Relaxed structures: amorphous Si70Mg30 oxynitride with 44% N

A learned potential made each cell by melting and quenching, and DFT then relaxed it at 0 K.

A cell of the glass, with its volume free (Mg13N26O34Si30), relaxed in r2SCAN+rVV10:
103
Lattice="10.5214 0 0 0 10.5214 0 0 0 10.5214" pbc="T T T"
O 6.962 9.774 0.023
Si 7.948 0.542 0.131
O 4.84 2.44 0.121
Mg 8.342 7.919 0.07
N 3.284 8.924 0.163
Si 3.077 5.307 0.262
O 9.314 10.393 0.711
Si 0.771 7.2 0.758
N 4.153 6.431 0.91
N 8.698 4.374 0.991
O 6.66 7.449 1.009
N 7.367 1.781 1.136
O 1.36 0.057 1.222
Si 5.86 6.066 1.171
O 9.782 6.901 1.317
Si 5.645 1.879 1.435
O 2.902 4.248 1.421
Mg 1.309 3.197 1.579
Si 3.42 7.804 1.562
Mg 5.983 9.242 1.604
O 5.021 0.413 1.678
Si 8.569 2.833 1.817
Si 10.321 0.408 1.907
N 10.127 2.094 2.01
Si 9.427 5.481 2.106
Mg 3.166 0.431 2.202
N 1.792 7.374 2.154
O 4.43 8.432 2.633
N 0.424 4.88 2.657
O 5.373 2.697 2.8
N 5.879 5.463 2.772
O 2.452 2.319 2.951
Mg 4.107 4.201 2.975
O 7.285 8.894 3.056
N 10.044 9.983 3.273
N 8.133 3.319 3.377
Si 1.322 6.144 3.374
N 8.464 6.016 3.469
Si 7.211 4.778 3.628
Mg 5.814 7.635 3.792
Si 8.507 9.591 3.826
Mg 10.179 3.293 3.897
O 2.818 5.681 4.028
N 2.7 0.033 4.113
Si 2.344 1.662 4.424
Mg 6.551 2.393 4.418
Mg 0.983 9.059 4.616
O 7.685 0.285 4.671
N 0.316 6.717 4.762
Si 8.992 6.856 4.857
O 0.789 1.931 4.988
O 8.935 8.531 5.06
O 5.315 9.401 5.061
N 6.654 4.313 5.194
N 2.856 8.16 5.219
Si 3.629 9.63 5.197
Si 3.302 6.597 5.399
O 3.287 2.486 5.491
O 4.982 6.503 5.477
Si 6.39 10.508 5.706
N 10.464 4.216 5.927
N 5.678 1.438 5.962
Si 6.324 5.661 6.111
Si 0.687 5.724 6.185
N 7.904 6.408 6.155
Si 0.255 2.619 6.42
O 2.344 5.818 6.518
Si 4.154 1.605 6.616
Mg 8.381 4.052 6.587
O 0.689 9.682 6.637
N 3.378 0.055 6.669
Mg 9.245 10.27 6.725
N 9.325 1.869 6.865
O 7.206 9.874 6.95
O 0.063 6.539 7.437
Si 2.056 9.926 7.502
O 1.405 2.413 7.557
O 5.852 5.226 7.593
Mg 8.745 7.024 7.889
O 4.113 2.256 8.107
O 2.782 8.515 8.141
Si 8.81 2.166 8.485
N 8.217 3.716 8.642
Mg 1.428 7.099 8.624
O 8.164 8.636 8.725
O 5.338 9.568 8.687
Si 7.021 9.811 8.666
O 4.729 7.091 8.919
N 1.69 0.166 9.007
N 7.862 0.828 8.983
Si 1.185 1.784 9.04
Si 5.205 5.522 9.035
Si 4.146 8.573 9.155
N 3.75 4.638 9.355
O 10.184 2.034 9.495
Si 3.799 2.938 9.524
O 8.644 6.217 9.589
Si 7.997 4.782 9.937
O 2.232 2.55 10.054
N 0.602 8.374 10.124
N 6.294 5.123 10.287
O 1.595 5.994 10.363
Si 1.666 9.637 10.367

A cell of the glass, with its volume free (Mg13N26O32Si29), relaxed in r2SCAN+rVV10:
100
Lattice="10.4705 0 0 0 10.4705 0 0 0 10.4705" pbc="T T T"
N 1.348 1.959 0.223
Si 8.548 8.378 0.234
Si 3.431 5.986 0.31
O 4.955 6.473 0.468
Si 0.185 3.07 0.6
N 7.613 4.954 0.608
O 3.886 9.353 0.697
O 10.321 5.959 0.809
O 8.695 9.873 0.858
O 3.928 2.362 1.141
Si 5.415 1.829 1.257
N 9.163 2.436 1.285
Si 8.779 5.911 1.443
Si 7.892 3.683 1.679
N 8.209 7.467 1.671
O 2.907 5.48 1.757
O 0.823 3.82 1.904
Mg 6.175 7.051 1.906
Mg 2.328 2.011 2.235
N 6.625 2.633 2.245
N 5.512 0.388 2.257
Si 4.255 9.619 2.314
O 0.461 0.753 2.427
N 8.822 4.817 2.834
O 0.352 8.543 2.81
Mg 8.737 9.053 2.79
Si 9.633 1.682 2.851
N 4.774 8.231 3.108
Si 1.145 9.902 3.079
N 2.838 10.424 3.131
Si 6.74 1.176 3.201
Si 2.528 4.983 3.233
N 8.397 0.626 3.345
Si 10.412 4.273 3.299
N 2.922 3.363 3.63
O 6.238 6.134 3.732
N 10.082 2.791 4.009
N 1.01 5.433 3.958
Si 4.846 6.869 4.157
N 3.671 5.63 4.434
Mg 0.538 7.382 4.458
O 1.003 10.014 4.716
Si 3.899 3.936 4.831
Mg 7.771 5.395 4.773
N 7.825 8.99 4.828
N 6.542 0.996 4.935
Si 2.485 0.241 4.963
Si 8.171 0.164 5.061
O 5.333 3.327 5.095
Mg 5.562 9.473 5.246
O 9.342 6.822 5.319
O 2.156 1.711 5.609
O 4.927 7.58 5.617
Mg 9.647 2.694 5.94
Si 6.336 2.385 5.976
Mg 1.778 5.463 5.986
Si 8.373 7.91 6.046
N 3.444 9.823 5.984
N 9.263 0.736 6.192
N 7.675 3.481 6.156
O 1.899 7.421 6.177
O 3.267 3.899 6.513
O 7.158 6.864 6.564
Si 2.374 8.797 6.907
Si 2.113 2.648 6.962
N 0.742 3.711 7.057
Si 5.685 7.512 7.056
O 0.995 9.611 7.249
Si 9.93 10.169 7.343
N 5.656 1.799 7.433
N 8.829 8.846 7.442
N 5.959 9.158 7.379
Mg 4.339 0.165 7.654
Si 7.681 3.982 7.792
O 8.942 4.991 7.916
Mg 4.453 4.768 8.022
O 4.892 6.616 8.08
N 2.541 1.664 8.3
Si 10.458 4.589 8.323
O 6.324 4.574 8.382
O 3.231 8.885 8.396
Si 7.343 9.13 8.364
O 10.255 0.678 8.74
Si 6.66 1.634 8.743
O 0.713 5.994 8.703
O 7.959 2.639 8.772
O 7.508 0.228 8.925
Si 1.346 0.925 9.359
N 7.297 8.041 9.631
O 10.282 3.801 9.708
O 3.359 4.749 9.675
Mg 6.451 6.119 9.651
Mg 3.057 2.877 9.998
O 10.051 8.1 10.009
Si 2.814 8.816 10.031
O 1.683 9.958 10.037
Si 0.588 6.851 10.12
Mg 8.887 0.943 10.223
O 5.886 1.722 10.17
N 2.256 7.255 10.407

A cell of the glass, with its volume free (Mg12N26O33Si30), relaxed in r2SCAN+rVV10:
101
Lattice="10.5643 0 0 0 10.5643 0 0 0 10.5643" pbc="T T T"
O 8.106 5.896 0.037
Si 10.483 8.761 0.117
Si 7.731 1.892 0.244
N 8.719 8.525 0.182
Mg 6.097 5.306 0.521
Si 5.135 8.445 0.66
Mg 0.241 4.215 0.768
N 1.844 5.787 0.847
O 7.547 3.323 0.918
Si 7.953 7.248 1.014
N 7.604 0.491 1.19
O 6.296 7.282 1.157
O 1.788 3.095 1.598
N 0.368 8.67 1.779
Mg 2.336 1.177 2.108
O 4.798 9.202 2.095
Si 8.067 3.724 2.421
Si 2.18 6.185 2.455
N 9.71 4.102 2.571
N 8.561 7.239 2.636
O 0.415 0.735 2.682
N 7.023 4.952 2.67
O 3.118 7.44 2.71
Si 7.137 0.884 2.805
O 5.719 1.713 2.863
O 3.086 4.949 3.02
Si 10.217 7.634 2.966
Si 0.86 9.783 3.026
Si 2.311 3.54 3.13
O 8.143 2.197 3.196
N 0.683 6.326 3.299
Si 3.74 8.805 3.292
N 2.514 9.996 3.367
N 3.218 2.229 3.593
Mg 10.116 2.207 3.572
Si 7.659 6.107 3.684
O 7.3 10.256 3.79
Si 10.357 5.003 3.893
Si 4.822 2.392 4.047
N 1.041 3.797 4.307
N 10.508 8.835 4.253
O 6.306 6.558 4.486
O 5.216 3.86 4.569
N 9.028 5.789 4.847
O 4.346 8.582 4.806
Mg 8.52 9.376 4.827
Mg 2.898 0.639 5.13
O 4.917 1.299 5.319
Si 5.521 5.326 5.29
O 0.151 1.798 5.47
O 2.16 7.663 5.637
Si 0.795 8.493 5.771
Si 1.287 3.064 5.864
N 4.163 5.92 6.049
Si 3.77 7.581 6.045
O 7.995 8.053 6.199
O 6.784 4.895 6.251
O 9.025 10.533 6.339
O 7.075 2.275 6.434
Si 8.919 6.739 6.35
N 2.562 2.162 6.471
Si 10.463 0.63 6.627
O 10.472 7.336 6.602
N 1.09 9.954 6.59
Si 5.71 1.49 6.749
O 9.101 3.653 6.911
Si 7.51 3.709 7.031
N 0.968 4.25 7.038
O 6.024 0.018 7.291
Mg 3.052 4.651 7.341
Mg 7.695 9.641 7.43
N 3.958 8.236 7.634
N 4.844 2.515 7.881
O 8.718 6.174 7.896
Si 10.357 3.454 7.983
N 10.436 1.632 8.074
Si 3.141 1.965 8.069
Mg 0.637 6.116 8.188
Mg 2.067 9.353 8.346
O 3.191 0.41 8.588
Mg 4.821 9.858 8.599
N 7.212 4.02 8.705
Si 4.226 7.002 8.838
N 2.777 5.979 8.884
O 2.492 3.004 9.104
Si 5.787 3.13 9.209
Si 8.478 5.124 9.17
O 5.574 6.265 9.235
O 8.401 10.507 9.17
Si 9.825 0.829 9.409
N 10.05 4.446 9.366
N 0.892 7.847 9.612
O 6.529 1.762 9.742
N 6.036 9.36 10.127
O 0.24 10.309 10.121
Si 2.232 6.944 10.237
O 9.33 1.972 10.43
O 4.949 3.844 10.398
Mg 3.021 4.264 10.427
N 3.731 7.876 10.393
Si 7.578 9.821 10.53

A cell of the glass, with its volume free (Mg13N26O34Si30), relaxed in r2SCAN+rVV10:
103
Lattice="10.5247 0 0 0 10.5247 0 0 0 10.5247" pbc="T T T"
N 8.735 6.204 0.071
N 1.364 10.143 0.074
O 3.967 10.384 0.243
Si 7.342 5.338 0.406
Si 6.381 2.819 0.652
N 3.234 6.004 0.682
N 6.054 6.498 0.744
Si 10.349 10.107 0.741
Mg 0.979 2.576 0.822
N 7.562 1.608 0.853
Si 2.608 0.113 1.111
O 10.114 1.057 1.584
Mg 10.378 6.311 1.617
O 7.71 8.214 1.708
N 2.718 1.662 1.929
O 7.46 4.567 1.916
N 10.47 4.02 2.041
O 5.403 2.984 2.063
Si 6.256 7.5 2.142
O 5.154 8.672 2.149
N 10.308 8.883 2.058
Si 8.561 1.402 2.245
Si 2.853 5.861 2.375
N 2.588 9.539 2.47
Si 8.893 4.127 2.657
Si 8.726 9.007 2.742
Si 4.197 2.029 2.779
O 2.33 4.36 2.777
O 8.095 10.46 2.762
O 4.247 5.988 3.116
Si 1.208 8.69 3.134
O 4.691 0.499 3.237
Mg 5.789 4.743 3.167
N 1.554 6.933 3.176
Si 4.177 9.444 3.178
N 8.479 2.664 3.339
O 9.029 5.724 3.291
Si 0.947 3.778 3.481
N 6.489 6.778 3.644
Mg 1.995 0.746 3.819
O 4.128 2.871 4.221
Si 8.05 6.698 4.16
O 8.73 8.187 4.16
N 0.97 2.373 4.476
O 0.447 4.864 4.6
O 3.967 8.66 4.558
N 0.973 9.566 4.609
Si 1.31 6.212 4.823
Mg 4.553 6.792 4.905
O 8.966 0.393 5.03
Mg 9.275 2.262 5.137
N 6.246 4.203 5.086
Si 5.031 3.154 5.597
N 2.74 5.841 5.589
Si 10.245 10.216 5.571
O 8.07 6.173 5.721
O 0.363 7.139 5.753
N 2.873 0.907 5.957
Si 1.564 2.002 6.07
Si 7.5 4.624 6.095
Mg 2.735 9.244 6.069
O 5.438 1.717 6.269
O 8.627 3.551 6.461
O 0.334 0.945 6.622
O 9.73 9.192 6.8
Si 4.301 0.658 6.859
Si 2.647 4.811 6.904
N 4.28 4.074 7.007
O 5.107 6.821 6.981
Mg 8.113 7.745 7.046
N 1.599 3.385 7.145
N 4.616 9.56 7.116
Si 0.226 7.883 7.196
O 6.874 4.948 7.604
O 1.611 8.571 7.646
Si 5.283 5.333 7.674
Si 5.177 8.283 8.036
N 9.651 7.122 8.181
O 2.401 5.698 8.294
Mg 10 0.493 8.414
O 4.057 1.241 8.437
O 6.8 8.144 8.374
Mg 8.23 3.42 8.521
O 8.229 1.464 8.639
Si 0.866 3.375 8.739
O 10.07 4.446 8.856
Mg 3.902 3.245 9.088
O 4.816 5.273 9.237
O 0.298 1.995 9.305
Si 9.956 6.058 9.423
N 4.234 7.897 9.399
Mg 2.208 8.442 9.534
Si 4.882 0.664 9.748
O 6.326 10.486 9.655
N 2.035 3.772 9.938
Si 7.822 0.634 9.965
Si 2.114 5.469 9.969
Mg 7.984 8.116 10.034
N 6.967 3.958 10.09
N 9.042 9.953 10.159
O 5.1 2.186 10.316
N 0.836 6.505 10.29
Si 4.61 6.564 10.335

A cell of the glass, with its volume free (Mg13N26O32Si29), relaxed in r2SCAN+rVV10:
100
Lattice="10.5337 0 0 0 10.5337 0 0 0 10.5337" pbc="T T T"
O 9.071 2.498 0.012
N 9.136 7.722 0.007
Si 3.887 8.608 0.056
Mg 6.39 10.086 0.328
N 8.568 10.331 0.272
Si 2.878 6.112 0.36
Mg 5.047 4.503 0.567
O 1.198 6.329 0.633
O 5.529 8.162 0.602
O 2.767 2.023 0.952
N 6.693 3.452 0.982
Si 9.188 1.223 1.076
Si 9.236 8.956 1.161
Mg 3.769 0.392 1.296
O 0.799 3.768 1.277
O 0.31 9.062 1.376
O 5.688 0.857 1.535
N 3.05 8.894 1.521
N 0.153 1.273 1.736
Mg 8.199 4.737 1.741
N 4.064 6.084 1.664
N 7.075 6.344 1.827
Si 5.53 7.008 1.847
Si 1.416 2.303 1.861
Si 6.454 2.207 2.002
O 8.003 1.555 2.374
Si 1.545 8.827 2.354
Mg 0.741 5.572 2.485
N 8.363 8.798 2.594
O 9.382 5.766 2.986
Si 7.637 7.376 3.132
O 3.793 0.791 3.326
Mg 3.484 7.214 3.29
N 1.437 7.409 3.336
N 2.218 2.869 3.415
N 5.457 2.853 3.376
N 5.832 7.769 3.35
O 1.567 10.073 3.474
Mg 7.918 10.479 3.544
Si 3.827 2.372 3.676
O 0.496 4.691 4.33
Si 2.893 10.335 4.32
O 3.854 9.051 4.357
O 10.455 2.113 4.527
Si 5.446 8.787 4.623
Si 1.095 3.24 4.693
Si 9.543 5.752 4.652
O 8.314 7.101 4.681
O 6.297 10.16 4.685
Si 5.672 3.492 4.957
Si 1.647 7.281 5.043
O 5.549 5.074 5.14
O 8.567 4.567 5.244
N 3.152 6.469 5.161
O 8.845 0.154 5.269
O 4.131 2.784 5.38
O 2.928 0.66 5.67
Si 9.912 1.251 5.788
O 6.859 2.688 5.786
N 0.107 6.727 5.791
O 1.684 8.79 5.778
Si 4.623 6.283 5.927
N 5.561 7.791 5.998
Mg 9.123 8.534 5.987
Mg 7.013 0.538 6.261
N 1.638 3.028 6.356
Si 8.139 3.679 6.544
O 0.604 0.556 6.586
Si 3.029 2.041 6.562
N 9.305 2.404 6.929
Si 1.17 9.637 7.081
O 7.659 9.441 7.203
O 10.271 4.654 7.291
Si 0.529 6.049 7.346
Si 6.257 8.544 7.373
N 4.725 5.703 7.547
O 5.242 9.948 7.501
Si 0.301 3.15 7.555
O 2.113 5.872 7.584
O 10.32 9 7.586
N 7.38 4.457 7.788
O 2.46 9.78 8.049
N 3.652 1.685 8.061
Si 6.329 5.72 8.238
Si 3.912 0.008 8.383
N 6.819 7.378 8.419
Si 3.402 5.898 8.586
O 0.073 6.745 8.712
Mg 8.935 9.071 8.926
N 0.773 3.001 9.138
Mg 2.725 2.784 9.613
N 3.318 7.284 9.683
Mg 7.634 3.84 9.754
O 6.21 5.378 9.837
N 3.279 4.755 9.9
N 4.361 10.115 9.956
Si 10.218 6.46 10.253
Si 10.371 3.562 10.416
Mg 7.274 6.948 10.377
N 9.417 4.978 10.479

A cell of the glass, with its volume free (Mg12N26O33Si30), relaxed in r2SCAN+rVV10:
101
Lattice="10.6239 0 0 0 10.6239 0 0 0 10.6239" pbc="T T T"
O 2.239 3.493 0.035
Mg 8.002 8.293 0.279
Mg 7.874 5.432 0.425
O 9.62 9.521 0.427
Si 3.67 4.074 0.455
O 4.703 7.449 0.458
O 0.464 5.303 0.58
Si 5.236 8.972 0.571
O 8.934 2.458 0.654
N 4.211 10.168 0.973
N 1.215 0.17 1.365
O 4.303 2.944 1.413
O 3.482 5.42 1.393
O 6.125 5.456 1.549
O 8.685 6.953 1.466
Si 4.836 6.381 1.665
O 6.818 1.499 1.797
Si 10.243 10.227 1.834
O 6.536 8.813 1.855
Si 2.784 10.312 1.906
Mg 6.213 3.489 2.029
Si 8.346 1.972 2.159
Mg 1.348 5.306 2.332
Mg 5.372 0.497 2.407
N 9.557 0.926 2.594
O 2.615 8.857 2.707
Si 9.402 7.273 2.85
Si 3.456 2.642 2.895
O 1.986 3.385 2.862
N 3.243 0.985 2.985
Mg 0.83 1.701 2.961
N 9.941 8.946 3.028
N 7.941 3.33 3.108
N 4.89 7.24 3.175
Si 6.401 8.072 3.398
N 10.485 6.209 3.452
O 7.755 7.066 3.846
Si 3.366 7.879 3.81
N 4.629 3.317 3.947
N 2.493 6.426 4.107
O 5.592 0.681 4.313
Si 10.583 9.613 4.511
N 0.874 0.464 4.6
Si 8.072 3.302 4.748
Si 0.879 6.649 4.706
O 6.505 8.984 4.698
Mg 3.882 5.049 4.801
Mg 2.858 0.376 4.936
Si 5.282 2.117 4.989
N 9.698 2.758 5.227
N 3.58 8.889 5.191
N 0.768 8.329 5.303
N 8.398 4.873 5.443
Si 7.628 6.354 5.495
O 9.367 10.401 5.482
Si 10.339 1.215 5.617
O 5.977 6.033 5.651
N 6.794 2.548 5.775
Mg 5.237 10.017 5.777
Si 9.916 4.348 6.024
N 0.472 5.596 6.03
O 4.082 1.595 6.051
Si 2.239 8.605 6.216
Mg 7.862 9.41 6.152
N 8.039 7.455 6.679
N 3.885 4.75 6.868
O 2.273 10.134 6.871
Si 5.36 5.626 7.122
N 0.265 1.387 7.218
N 2.179 7.287 7.263
N 6.605 0.083 7.356
Si 6.905 1.839 7.352
O 10.014 3.962 7.575
Si 0.784 6.305 7.579
Mg 3.617 2.624 7.662
Si 3.158 6.014 7.858
Si 1.421 0.337 7.975
O 6.476 4.897 8.025
O 4.641 6.771 8.081
Si 9.968 2.445 8.305
O 5.586 2.485 8.258
O 10.183 7.026 8.317
Si 8.613 7.477 8.262
N 8.236 2.293 8.357
N 1.758 5.341 8.684
N 8.589 9.25 8.707
O 2.393 1.345 8.793
O 0.767 9.686 8.83
Si 7.075 10.153 8.916
Si 5.935 3.859 9.149
O 10.063 0.985 9.547
Si 9.933 10.004 9.487
O 0.184 3.159 9.577
O 7.919 6.799 9.558
O 4.437 4.327 9.684
O 6.221 9.092 9.876
O 7.245 0.685 10.039
Si 1.043 4.493 9.984
Si 7.846 2.224 10.098
N 6.903 3.602 10.441
Mg 1.228 1.625 10.452
